Relaxed crystal structures

TlCu2I3 (Cmcm), relaxed in r2SCAN:
{"group": "Cmcm", "cell": {"a": 10.861, "b": 13.904, "c": 5.195}, "sites": [["Tl", "4c", 0, 0.2073, 0.25], ["Cu", "8e", 0.331, 0, 0], ["I", "4c", 0, 0.609, 0.25], ["I", "8g", 0.2043, 0.872, 0.25]]}

TlCu2Br3 (Cmcm), relaxed in r2SCAN:
{"group": "Cmcm", "cell": {"a": 9.933, "b": 12.808, "c": 5.138}, "sites": [["Tl", "4c", 0, 0.2093, 0.25], ["Cu", "8e", 0.3232, 0, 0], ["Br", "4c", 0, 0.6083, 0.25], ["Br", "8g", 0.2067, 0.8687, 0.25]]}

TlCu2IBr2 (Cmcm), relaxed in r2SCAN:
{"group": "Cmcm", "cell": {"a": 10.455, "b": 12.912, "c": 5.123}, "sites": [["Tl", "4c", 0, 0.1687, 0.25], ["Cu", "8e", 0.3342, 0, 0], ["I", "4c", 0, 0.6231, 0.25], ["Br", "8g", 0.1997, 0.8805, 0.25]]}

CsCu2IBr2 (Cmcm), relaxed in r2SCAN:
{"group": "Cmcm", "cell": {"a": 9.626, "b": 13.096, "c": 5.967}, "sites": [["Cs", "4c", 0, 0.1579, 0.25], ["Cu", "8e", 0.3675, 0, 0], ["I", "4c", 0, 0.6349, 0.25], ["Br", "8g", 0.2154, 0.8972, 0.25]]}

CsCu2I2Br (Cmcm), relaxed in r2SCAN:
{"group": "Cmcm", "cell": {"a": 10.215, "b": 13.141, "c": 6.071}, "sites": [["Cs", "4c", 0, 0.1674, 0.25], ["Cu", "8e", 0.369, 0, 0], ["Br", "4c", 0, 0.6163, 0.25], ["I", "8g", 0.2296, 0.8805, 0.25]]}
